Relaxed structures from a DFT study of an O vacancy near the interface of SiO2 on the polar faces of 4H-SiC

They can include metastable forms and reference structures, such as a clean host or a free molecule. Learned potentials proposed many of the starting structures, and made any amorphous part.

A reaction's end (C91H10O62Si120), relaxed in r2SCAN:
283
Lattice="11.0972 0 0 -0.4268 11.089 0 -0.8096 0.6209 25.9901" pbc="T T T"
C 4.055 4.633 0.505
C 4.93 1.632 0.645
C 3.162 7.628 0.62
C 7.953 1.044 0.738
C 0.965 5.302 0.726
C 6.149 6.865 0.698
C 8.266 9.034 0.691
C 10.843 0.119 0.754
C 1.88 2.385 0.759
C 10.006 3.053 0.78
C 7.026 3.893 0.778
C 9.178 6.072 0.808
C 0.176 8.294 0.799
C 5.298 9.819 0.778
C 2.311 10.564 0.754
Si 3.622 2.898 1.233
Si 2.748 5.855 1.167
Si 5.731 5.132 1.294
Si 7.846 7.327 1.345
Si 4.87 8.088 1.329
Si 1.889 8.822 1.339
Si 7.026 10.325 1.27
Si 1.452 0.665 1.376
Si 6.59 2.178 1.35
Si 0.599 3.581 1.382
Si 8.732 4.322 1.386
Si -0.231 6.589 1.432
Si 9.975 9.506 1.369
Si 4.028 11.045 1.36
Si 9.627 1.369 1.493
C 2.746 5.849 3.126
C 6.589 2.157 3.239
C 3.616 2.902 3.164
C 5.723 5.117 3.197
C 7.87 7.326 3.231
C 4.872 8.078 3.216
C 1.9 8.811 3.23
C 7.028 10.318 3.192
C 4.029 11.041 3.242
C 1.463 0.674 3.26
C 9.596 1.394 3.33
C 0.613 3.614 3.263
C 8.731 4.363 3.262
C -0.226 6.578 3.287
C 9.993 9.528 3.255
Si 5.305 3.393 3.846
Si 2.336 4.131 3.822
Si 4.444 6.348 3.825
Si 6.586 8.578 3.837
Si 6.165 0.435 3.864
Si 3.179 1.184 3.859
Si 0.205 1.901 3.923
Si 8.293 2.639 3.892
Si 10.44 4.85 3.893
Si 7.433 5.601 3.855
Si 1.492 7.079 3.852
Si 9.576 7.812 3.887
Si 3.601 9.313 3.867
Si 0.613 10.032 3.881
Si 8.72 10.757 3.9
C 2.339 4.134 5.738
C 7.438 5.606 5.75
C 4.45 6.353 5.733
C 6.585 8.576 5.74
C 6.165 0.426 5.76
C 3.18 1.181 5.765
C 0.196 1.905 5.801
C 8.292 2.641 5.776
C 5.309 3.389 5.75
C 10.438 4.859 5.774
C 1.489 7.084 5.751
C 9.58 7.817 5.772
C 3.603 9.314 5.765
C 0.616 10.039 5.779
C 8.719 10.764 5.784
Si 1.478 0.677 6.413
Si 9.573 1.405 6.396
Si 6.581 2.147 6.388
Si 3.609 2.901 6.395
Si 0.636 3.638 6.387
Si 8.723 4.371 6.38
Si 5.726 5.121 6.368
Si 2.759 5.854 6.387
Si -0.221 6.589 6.376
Si 7.86 7.339 6.37
Si 4.88 8.079 6.379
Si 1.903 8.809 6.397
Si 10.005 9.542 6.407
Si 7.01 10.288 6.405
Si 4.033 11.036 6.4
C 7.858 7.35 8.248
C 1.478 0.683 8.306
C 9.572 1.405 8.272
C 6.578 2.139 8.275
C 3.611 2.897 8.298
C 0.641 3.641 8.267
C 8.726 4.37 8.259
C 5.724 5.125 8.254
C 2.756 5.856 8.287
C -0.216 6.597 8.254
C 4.883 8.081 8.278
C 1.905 8.814 8.291
C 10.006 9.55 8.294
C 7.009 10.296 8.301
C 4.033 11.036 8.302
Si 9.158 6.129 8.836
Si 7.869 0.932 8.939
Si 1.906 2.416 8.939
Si 10.036 3.121 8.864
Si 6.988 3.869 8.856
Si 4.029 4.623 8.928
Si 1.049 5.36 8.918
Si 6.16 6.847 8.899
Si 3.185 7.581 8.928
Si 0.194 8.317 8.912
Si 8.29 9.065 8.923
Si 5.306 9.802 8.944
Si 2.334 10.539 8.938
Si -0.667 11.282 8.923
Si 4.881 1.665 8.961
C 10.048 3.111 10.726
C 6.978 3.858 10.71
C 9.157 6.137 10.684
C 1.905 2.427 10.848
C 4.033 4.626 10.835
C 1.048 5.359 10.828
C 6.162 6.848 10.796
C 3.19 7.585 10.835
C 0.191 8.315 10.803
C 8.286 9.071 10.824
C 2.336 10.545 10.835
C -0.67 11.294 10.816
C 7.873 0.94 10.858
C 4.88 1.667 10.9
C 5.308 9.806 10.857
Si 8.727 4.37 11.117
Si 1.471 0.694 11.43
Si 5.765 5.11 11.4
Si -0.261 6.578 11.404
Si 7.877 7.319 11.401
Si 1.895 8.817 11.436
Si 10.01 9.563 11.413
Si 9.584 1.445 11.478
Si 6.602 2.174 11.501
Si 3.598 2.92 11.52
Si 0.599 3.64 11.476
Si 2.759 5.86 11.467
Si 4.899 8.079 11.481
Si 7.008 10.307 11.495
Si 4.035 11.021 11.537
C 8.732 4.356 12.839
C 1.473 0.696 13.287
C 5.805 5.106 13.277
C -0.288 6.551 13.3
C 7.899 7.29 13.292
C 1.877 8.813 13.31
C 10.016 9.578 13.282
C 0.559 3.647 13.438
C 2.777 5.876 13.373
C 4.918 8.079 13.421
C 7.012 10.306 13.403
C 9.578 1.474 13.459
C 6.615 2.198 13.456
C 3.581 2.94 13.482
C 4.03 11.007 13.492
Si 7.624 5.462 13.804
Si 8.348 2.91 13.918
Si 10.182 4.82 13.87
Si 4.546 6.326 13.926
Si 1.413 7.088 13.907
Si 9.598 7.83 13.851
Si 0.617 10.06 13.904
Si 3.152 1.171 13.994
Si 0.219 1.891 14.014
Si 5.342 3.448 13.988
Si 6.668 8.537 13.992
Si 8.733 10.794 13.963
Si 2.25 4.211 14.062
Si 3.552 9.233 14.057
Si 6.175 0.466 14.184
C 8.682 4.458 15.156
H 1.239 7.157 15.35
O 9.566 7.948 15.482
O 2.94 1.06 15.625
O 5.509 3.677 15.617
O 4.788 6.216 15.554
O 7.02 8.542 15.621
O 0.676 10.219 15.552
O 8.751 10.525 15.594
O 0.414 1.658 15.675
O 2.039 4.468 15.687
O 3.33 8.965 15.674
Si 8.52 9.005 16.145
Si 1.52 0.553 16.245
H 8.646 4.512 16.238
Si 5.203 4.984 16.527
H -0.122 3.825 16.602
Si 6.201 0.696 16.785
O 7.471 1.671 17.12
H 10.383 1.7 17.107
H -0.525 4.201 17.092
Si 2.416 5.148 17.12
O 2.391 6.758 17.074
Si 3.058 8.235 17.113
O 3.913 4.64 17.433
O 4.92 1.418 17.54
O 5.993 10.327 17.528
O 6.301 5.373 17.64
O 8.83 8.948 17.704
O 4.513 8.098 17.785
O 1.21 11.508 17.844
O 9.979 1.475 17.956
O 2.08 9.104 18.061
Si 8.529 2.069 18.293
O 8.61 3.698 18.446
O 1.565 4.615 18.383
Si 5.594 9.063 18.484
O 8.935 6.417 18.625
Si 8.413 7.936 18.893
O 6.804 8.086 18.933
Si 1.477 10.319 18.942
Si 4.628 2.178 18.956
O 3.077 2.603 19.169
O 5.595 3.426 19.214
Si 5.912 5.008 19.216
Si 8.693 5.006 19.409
Si 1.965 3.664 19.644
O 8.074 1.374 19.69
O 0.069 9.995 19.654
H 4.836 5.828 19.762
O 4.94 9.621 19.839
O 5.019 1.154 20.132
O 7.247 5.196 20.119
O 2.535 10.657 20.14
O 0.618 2.918 20.158
O 9.079 8.481 20.249
O 9.849 4.774 20.506
Si 4.108 10.779 20.568
Si 10.076 9.632 20.79
O 2.487 4.58 20.909
Si 8.633 1.115 21.186
Si -0.48 3.524 21.202
O 9.18 10.904 21.239
O 9.542 2.399 21.607
O 1.064 6.65 21.745
O -0.236 8.992 22.058
O 4.545 10.685 22.125
O 7.343 0.946 22.172
Si 1.651 5.191 22.167
O 0.392 4.165 22.434
Si 0.207 7.605 22.739
Si 5.62 11.518 23.022
O 9.976 6.769 23.189
O 2.499 5.448 23.525
O 5.197 1.538 23.808
O 1.156 7.902 24.025
O 8.816 4.464 24.1
O 4.154 3.698 24.237
O 9.742 2.037 24.295
O 5.056 6 24.303
O 3.937 8.204 24.265
O 6.676 8.238 24.284
O 2.371 10.123 24.326
O 8.704 10.379 24.328
O 6.155 10.638 24.256
O -0.008 11.254 24.326
O 2.615 1.597 24.37
Si 9.587 5.873 24.469
Si 3.672 5.163 24.61
Si 4.081 2.197 24.746
Si 5.311 7.518 24.819
Si 2.436 8.567 24.758
Si 7.308 9.673 24.823
Si 1.491 11.33 24.9
Si 9.622 11.636 24.876
Si 8.784 3.124 25.041
O 7.431 2.143 25.327
O -0.097 5.66 25.286
O 8.556 6.774 25.35
H 0.99 3.019 25.654
H 6.246 4.5 25.673
H -0.652 8.866 25.693
H 4.459 10.453 25.675

A reaction's end (C91H10O62Si120), relaxed in r2SCAN:
283
Lattice="11.0972 0 0 -0.4268 11.089 0 -0.8096 0.6209 25.9901" pbc="T T T"
C 4.056 4.622 0.501
C 4.928 1.621 0.64
C 3.166 7.612 0.621
C 7.956 1.028 0.73
C 0.967 5.289 0.722
C 6.153 6.849 0.694
C 8.27 9.015 0.692
C 10.846 0.099 0.754
C 1.881 2.369 0.753
C 10.009 3.038 0.777
C 7.029 3.877 0.771
C 9.179 6.054 0.81
C 0.178 8.275 0.797
C 5.3 9.802 0.776
C 2.313 10.547 0.751
Si 3.621 2.885 1.229
Si 2.749 5.84 1.167
Si 6.592 2.162 1.342
Si 5.734 5.116 1.29
Si 7.849 7.308 1.346
Si 4.873 8.071 1.328
Si 1.891 8.804 1.337
Si 7.029 10.308 1.266
Si 1.455 0.648 1.372
Si 0.601 3.566 1.378
Si 8.733 4.304 1.385
Si -0.23 6.572 1.431
Si 9.978 9.486 1.369
Si 4.03 11.029 1.355
Si 9.629 1.352 1.488
C 2.748 5.83 3.123
C 6.592 2.139 3.23
C 3.617 2.886 3.158
C 5.726 5.098 3.191
C 7.873 7.305 3.229
C 4.876 8.057 3.212
C 1.902 8.79 3.226
C 7.031 10.298 3.187
C 4.032 11.022 3.234
C 1.465 0.656 3.252
C 9.599 1.376 3.323
C 0.615 3.596 3.257
C 8.733 4.343 3.259
C -0.225 6.558 3.284
C 9.996 9.507 3.252
Si 3.182 1.165 3.849
Si 5.307 3.374 3.84
Si 2.336 4.112 3.819
Si 4.447 6.326 3.822
Si 6.59 8.556 3.834
Si 6.169 0.417 3.856
Si 0.207 1.883 3.915
Si 8.296 2.62 3.888
Si 10.441 4.83 3.891
Si 7.436 5.58 3.853
Si 1.493 7.057 3.85
Si 9.579 7.789 3.885
Si 3.605 9.292 3.858
Si 0.617 10.013 3.872
Si 8.724 10.739 3.893
C 5.311 3.368 5.742
C 2.338 4.112 5.733
C 7.441 5.581 5.747
C 4.454 6.327 5.729
C 1.489 7.058 5.749
C 6.592 8.549 5.735
C 6.17 0.407 5.75
C 3.184 1.161 5.752
C 0.2 1.885 5.79
C 8.295 2.62 5.77
C 10.439 4.835 5.771
C 9.583 7.792 5.767
C 3.608 9.289 5.752
C 0.622 10.017 5.766
C 8.724 10.745 5.774
Si 1.483 0.657 6.396
Si 9.579 1.387 6.389
Si 6.585 2.13 6.381
Si 3.609 2.882 6.384
Si 0.634 3.614 6.387
Si 8.726 4.348 6.382
Si 5.731 5.095 6.369
Si 2.761 5.829 6.384
Si -0.222 6.562 6.381
Si 7.867 7.309 6.371
Si 4.885 8.051 6.369
Si 1.907 8.784 6.384
Si 10.01 9.518 6.389
Si 7.014 10.264 6.388
Si 4.036 11.012 6.381
C 1.484 0.661 8.284
C 9.58 1.388 8.264
C 6.581 2.124 8.269
C 3.61 2.878 8.284
C 0.636 3.616 8.267
C 8.729 4.345 8.259
C 5.733 5.096 8.257
C 2.761 5.828 8.282
C -0.22 6.565 8.261
C 7.868 7.313 8.253
C 4.888 8.05 8.264
C 1.909 8.785 8.273
C 10.013 9.524 8.266
C 7.014 10.266 8.277
C 4.035 11.007 8.278
Si 7.875 0.905 8.904
Si 4.875 1.64 8.927
Si 1.905 2.395 8.93
Si 10.029 3.11 8.883
Si 7.007 3.853 8.872
Si 4.04 4.598 8.928
Si 1.055 5.332 8.919
Si 9.158 6.082 8.872
Si 6.165 6.818 8.899
Si 3.189 7.553 8.917
Si 0.198 8.291 8.894
Si 8.302 9.035 8.893
Si 5.308 9.77 8.912
Si 2.332 10.511 8.908
Si -0.657 11.252 8.894
C 7.002 3.843 10.74
C 9.155 6.078 10.74
C 7.877 0.906 10.809
C 1.901 2.407 10.838
C 10.037 3.098 10.756
C 4.051 4.601 10.838
C 1.058 5.331 10.82
C 6.167 6.821 10.792
C 3.193 7.557 10.823
C 0.198 8.291 10.773
C 8.304 9.039 10.782
C 5.308 9.77 10.824
C 2.328 10.513 10.804
C -0.653 11.255 10.771
C 4.866 1.635 10.851
Si 8.73 4.325 11.293
Si 1.472 0.67 11.407
Si 9.607 1.393 11.421
Si 6.588 2.141 11.414
Si 5.784 5.092 11.437
Si -0.242 6.56 11.4
Si 7.88 7.302 11.4
Si 1.895 8.786 11.418
Si 10.023 9.53 11.39
Si 7.026 10.264 11.407
Si 3.597 2.896 11.503
Si 0.596 3.626 11.495
Si 2.766 5.83 11.463
Si 4.9 8.042 11.471
Si 4.018 10.985 11.457
C 8.713 4.25 13.068
C 1.48 0.671 13.264
C 9.617 1.375 13.331
C 6.575 2.128 13.34
C 5.84 5.093 13.317
C -0.245 6.555 13.254
C 7.89 7.315 13.256
C 1.884 8.795 13.294
C 10.024 9.532 13.253
C 7.023 10.268 13.326
C 0.555 3.64 13.447
C 2.786 5.85 13.367
C 4.915 8.045 13.419
C 4.007 10.959 13.441
C 3.593 2.915 13.464
Si 6.16 0.404 13.78
Si 8.334 2.641 13.879
Si 4.553 6.28 13.937
Si 1.422 7.068 13.882
Si 9.599 7.772 13.873
Si 0.612 10.034 13.883
Si 8.762 10.755 13.895
Si 3.147 1.157 13.967
Si 0.218 1.878 13.976
Si 5.357 3.423 13.964
Si 2.241 4.186 14.047
Si 10.188 4.911 14
Si 7.719 5.538 13.966
Si 6.665 8.511 13.956
Si 3.545 9.182 14.044
H 8.336 2.625 15.342
C 8.97 5.357 15.304
H 1.256 7.141 15.331
O 9.608 8.098 15.483
O 0.673 10.205 15.532
O 8.693 10.595 15.542
H 6.024 0.572 15.626
O 2.953 1.025 15.601
O 0.409 1.643 15.641
O 5.514 3.591 15.608
O 4.762 6.146 15.574
O 7.005 8.594 15.59
O 2.009 4.452 15.67
O 3.328 8.938 15.67
Si 8.498 9.078 16.122
Si 1.514 0.541 16.217
H 9.091 5.862 16.248
Si 5.184 4.895 16.526
H 10.351 1.78 17.033
Si 2.392 5.108 17.102
O 2.405 6.725 17.099
Si 3.038 8.217 17.113
Si 6.154 0.777 17.176
O 7.382 1.771 17.345
O 3.876 4.547 17.423
O 4.809 1.466 17.734
O 6.259 5.285 17.662
O 8.739 9.024 17.699
O 5.966 10.363 17.702
O 4.491 8.122 17.808
O 1.212 11.502 17.82
O 9.973 1.542 17.893
O 2.058 9.091 18.061
O 1.484 4.569 18.33
Si 8.586 2.171 18.372
O 8.687 3.784 18.515
Si 5.541 9.044 18.586
O 8.938 6.516 18.691
Si 8.383 8.024 18.916
Si 1.46 10.322 18.931
O 6.767 8.086 18.993
Si 4.515 2.238 19.154
O 2.955 2.596 19.305
Si 5.863 5.05 19.251
O 5.47 3.489 19.41
Si 8.681 5.101 19.461
Si 1.845 3.705 19.663
H 4.808 5.936 19.733
O 0.05 10.028 19.652
O 8.16 1.44 19.757
O 4.88 9.601 19.932
O 7.21 5.255 20.127
O 2.504 10.659 20.15
O 0.488 3.001 20.2
O 4.961 1.171 20.272
O 9.011 8.627 20.265
O 9.783 4.895 20.622
Si 4.053 10.771 20.652
Si 10.074 9.71 20.818
O 2.405 4.651 20.884
Si 8.652 1.179 21.271
Si -0.554 3.627 21.29
O 9.255 11.014 21.32
O 9.473 2.508 21.721
O 1.043 6.71 21.754
O -0.254 9.028 22.07
O 7.33 0.932 22.193
Si 1.629 5.254 22.181
O 4.513 10.661 22.2
O 0.374 4.237 22.493
Si 0.18 7.644 22.757
Si 5.612 11.514 23.057
O 9.955 6.796 23.202
O 2.514 5.504 23.513
O 5.205 1.555 23.823
O 1.13 7.923 24.045
O 8.83 4.452 24.095
O 4.098 3.69 24.216
O 9.761 2.021 24.308
O 5.07 5.978 24.305
O 3.929 8.171 24.262
O 6.67 8.234 24.273
O 2.389 10.111 24.33
O 8.701 10.366 24.325
O 6.154 10.638 24.288
O -0.006 11.223 24.327
O 2.61 1.576 24.363
Si 9.585 5.87 24.469
Si 3.669 5.166 24.605
Si 4.065 2.195 24.747
Si 5.314 7.5 24.816
Si 2.436 8.554 24.763
Si 7.309 9.659 24.829
Si 1.493 11.309 24.9
Si 9.627 11.615 24.881
Si 8.795 3.112 25.039
O 7.441 2.129 25.319
O -0.097 5.659 25.28
O 8.542 6.754 25.351
H 0.991 3.003 25.648
H 6.251 4.487 25.667
H -0.651 8.848 25.691
H 4.459 10.434 25.673

A reaction's end (C91H10O62Si120), relaxed in r2SCAN:
283
Lattice="11.0972 0 0 -0.4268 11.089 0 -0.8096 0.6209 25.9901" pbc="T T T"
C 4.053 4.634 0.497
C 4.93 1.633 0.644
C 3.162 7.628 0.619
C 7.954 1.043 0.738
C 0.965 5.302 0.726
C 6.149 6.864 0.696
C 8.264 9.036 0.686
C 10.844 0.118 0.754
C 1.88 2.385 0.758
C 10.007 3.053 0.78
C 7.027 3.893 0.776
C 9.179 6.072 0.807
C 0.177 8.293 0.798
C 5.3 9.819 0.776
C 2.312 10.564 0.754
Si 3.622 2.899 1.23
Si 2.748 5.855 1.166
Si 6.59 2.178 1.349
Si 5.73 5.132 1.29
Si 7.846 7.327 1.342
Si 4.87 8.088 1.327
Si 1.89 8.822 1.339
Si 7.027 10.325 1.27
Si 1.453 0.664 1.376
Si 0.599 3.581 1.382
Si 8.732 4.322 1.386
Si -0.231 6.589 1.431
Si 9.974 9.506 1.367
Si 4.029 11.045 1.359
Si 9.627 1.369 1.493
C 2.748 5.848 3.125
C 6.59 2.157 3.238
C 3.617 2.902 3.162
C 5.724 5.117 3.194
C 7.871 7.326 3.229
C 4.873 8.078 3.215
C 1.901 8.811 3.23
C 7.029 10.317 3.192
C 4.031 11.04 3.241
C 1.464 0.673 3.259
C 9.598 1.393 3.33
C 0.615 3.613 3.263
C 8.732 4.362 3.261
C -0.225 6.577 3.287
C 9.995 9.528 3.254
Si 5.306 3.393 3.845
Si 2.338 4.13 3.822
Si 4.446 6.347 3.825
Si 6.588 8.577 3.837
Si 6.167 0.435 3.864
Si 3.182 1.183 3.858
Si 0.207 1.9 3.923
Si 8.295 2.639 3.892
Si 10.442 4.85 3.892
Si 7.435 5.601 3.853
Si 1.494 7.078 3.851
Si 9.578 7.811 3.886
Si 3.603 9.312 3.867
Si 0.614 10.031 3.88
Si 8.722 10.757 3.9
C 5.312 3.389 5.75
C 2.343 4.132 5.738
C 7.441 5.605 5.749
C 4.454 6.353 5.733
C 6.588 8.575 5.741
C 6.168 0.426 5.761
C 3.183 1.18 5.765
C 0.199 1.904 5.8
C 8.295 2.64 5.776
C 10.441 4.857 5.773
C 1.492 7.082 5.751
C 9.583 7.816 5.772
C 3.606 9.313 5.765
C 0.619 10.037 5.779
C 8.721 10.763 5.784
Si 1.481 0.676 6.412
Si 9.576 1.404 6.396
Si 6.584 2.146 6.389
Si 3.613 2.9 6.395
Si 0.639 3.637 6.387
Si 8.726 4.37 6.38
Si 5.729 5.12 6.369
Si 2.762 5.853 6.387
Si -0.218 6.588 6.376
Si 7.863 7.338 6.37
Si 4.884 8.078 6.38
Si 1.907 8.808 6.397
Si 10.007 9.541 6.406
Si 7.013 10.287 6.406
Si 4.036 11.035 6.401
C 7.862 7.348 8.249
C 1.482 0.681 8.306
C 9.576 1.403 8.271
C 6.582 2.138 8.277
C 3.617 2.896 8.299
C 0.645 3.64 8.266
C 8.73 4.37 8.259
C 5.729 5.124 8.256
C 2.761 5.854 8.287
C -0.212 6.595 8.253
C 4.888 8.08 8.28
C 1.909 8.812 8.292
C 10.009 9.549 8.293
C 7.013 10.294 8.303
C 4.038 11.034 8.304
Si 9.162 6.128 8.838
Si 7.873 0.931 8.939
Si 1.912 2.414 8.937
Si 10.039 3.12 8.862
Si 6.992 3.869 8.858
Si 4.035 4.621 8.93
Si 1.054 5.359 8.918
Si 6.165 6.846 8.902
Si 3.191 7.579 8.929
Si 0.198 8.315 8.91
Si 8.293 9.063 8.924
Si 5.31 9.8 8.948
Si 2.339 10.538 8.939
Si -0.662 11.28 8.922
Si 4.886 1.663 8.964
C 10.052 3.111 10.724
C 6.984 3.858 10.713
C 9.162 6.135 10.687
C 1.912 2.426 10.844
C 4.041 4.624 10.839
C 1.054 5.358 10.827
C 6.168 6.847 10.8
C 3.197 7.583 10.837
C 0.195 8.313 10.799
C 8.29 9.069 10.826
C 2.342 10.543 10.838
C -0.664 11.292 10.814
C 7.878 0.938 10.858
C 4.887 1.663 10.906
C 5.312 9.804 10.864
Si 8.732 4.37 11.122
Si 1.478 0.693 11.429
Si 5.774 5.11 11.407
Si -0.255 6.577 11.404
Si 7.883 7.317 11.406
Si 1.899 8.814 11.433
Si 10.015 9.561 11.41
Si 9.59 1.443 11.474
Si 6.61 2.173 11.503
Si 3.605 2.917 11.521
Si 0.605 3.638 11.467
Si 2.766 5.858 11.469
Si 4.905 8.076 11.488
Si 7.013 10.306 11.498
Si 4.04 11.018 11.547
C 8.741 4.355 12.846
C 1.48 0.697 13.286
C 5.819 5.106 13.287
C -0.28 6.549 13.3
C 7.907 7.289 13.301
C 1.878 8.809 13.302
C 10.022 9.577 13.277
C 0.567 3.642 13.419
C 2.784 5.873 13.377
C 4.925 8.073 13.433
C 7.018 10.307 13.407
C 9.586 1.472 13.451
C 6.628 2.199 13.455
C 3.59 2.938 13.482
C 4.034 11.001 13.516
Si 7.644 5.46 13.82
Si 8.365 2.906 13.923
Si 10.201 4.815 13.866
Si 4.553 6.318 13.943
Si 1.419 7.085 13.909
Si 9.607 7.83 13.853
Si 0.622 10.061 13.894
Si 3.155 1.174 14.002
Si 0.222 1.893 14.008
Si 5.354 3.446 13.987
Si 6.676 8.539 14.001
Si 8.742 10.796 13.957
Si 2.251 4.203 14.05
Si 3.546 9.214 14.062
Si 6.189 0.473 14.195
C 8.737 4.442 15.17
H 1.241 7.148 15.354
O 9.575 7.954 15.484
O 0.676 10.225 15.539
O 2.923 1.085 15.634
O 5.532 3.672 15.613
O 4.782 6.194 15.573
O 7.032 8.556 15.632
O 8.769 10.535 15.588
O 0.404 1.672 15.672
O 1.998 4.442 15.669
O 3.272 8.881 15.66
Si 8.537 9.02 16.147
Si 1.499 0.558 16.243
H 8.722 4.489 16.255
Si 5.189 4.953 16.543
Si 6.289 0.769 16.801
H 3.518 10.584 16.953
O 7.619 1.682 17.066
H 10.468 1.789 17.123
Si 2.391 5.085 17.108
O 2.408 6.694 17.096
Si 3.008 8.196 17.13
O 3.889 4.571 17.424
O 5.098 1.638 17.558
O 6.052 10.394 17.555
H 3.627 10.782 17.649
O 6.274 5.341 17.666
O 8.861 8.983 17.705
O 4.476 8.172 17.792
O 1.18 11.465 17.837
O 10.088 1.589 17.992
O 1.937 8.985 18.061
Si 8.607 2.119 18.284
O 1.492 4.522 18.324
O 8.625 3.749 18.429
Si 5.608 9.102 18.462
O 8.971 6.459 18.613
Si 8.419 7.966 18.88
O 6.806 8.086 18.86
Si 1.438 10.264 18.927
Si 4.652 2.254 18.998
O 3.07 2.59 19.166
Si 5.918 5.082 19.269
O 5.528 3.526 19.417
Si 8.724 5.049 19.397
Si 1.935 3.637 19.626
O 8.111 1.415 19.665
O 0.044 10.009 19.684
H 4.878 5.974 19.772
O 5.005 9.638 19.851
O 5.006 1.148 20.106
O 7.287 5.266 20.12
O 2.554 10.593 20.08
O 0.613 2.887 20.19
O 9.031 8.517 20.26
O 9.878 4.792 20.491
Si 4.11 10.771 20.547
Si 10.045 9.65 20.812
O 2.454 4.606 20.855
Si 8.622 1.147 21.18
Si -0.483 3.535 21.21
O 9.166 10.935 21.257
O 9.516 2.435 21.622
O 1.058 6.673 21.736
O 7.314 0.967 22.139
Si 1.649 5.21 22.14
O -0.271 8.998 22.076
O 4.517 10.7 22.115
O 0.396 4.184 22.434
Si 0.197 7.612 22.741
Si 5.607 11.524 23.005
O 9.973 6.763 23.189
O 2.517 5.459 23.49
O 5.196 1.538 23.811
O 1.151 7.905 24.025
O 8.816 4.461 24.1
O 4.146 3.697 24.232
O 6.157 10.636 24.227
O 9.746 2.036 24.296
O 5.061 5.998 24.3
O 3.934 8.199 24.264
O 6.676 8.238 24.283
O 2.373 10.122 24.327
O 8.703 10.381 24.326
O -0.008 11.251 24.326
O 2.612 1.596 24.37
Si 9.588 5.87 24.47
Si 3.671 5.166 24.595
Si 4.078 2.198 24.746
Si 5.311 7.516 24.817
Si 2.434 8.566 24.756
Si 7.305 9.677 24.815
Si 1.491 11.328 24.9
Si 9.623 11.635 24.876
Si 8.785 3.122 25.041
O 7.433 2.139 25.326
O -0.095 5.659 25.285
O 8.557 6.772 25.35
H 0.989 3.018 25.653
H 6.247 4.499 25.671
H -0.651 8.866 25.693
H 4.462 10.454 25.672
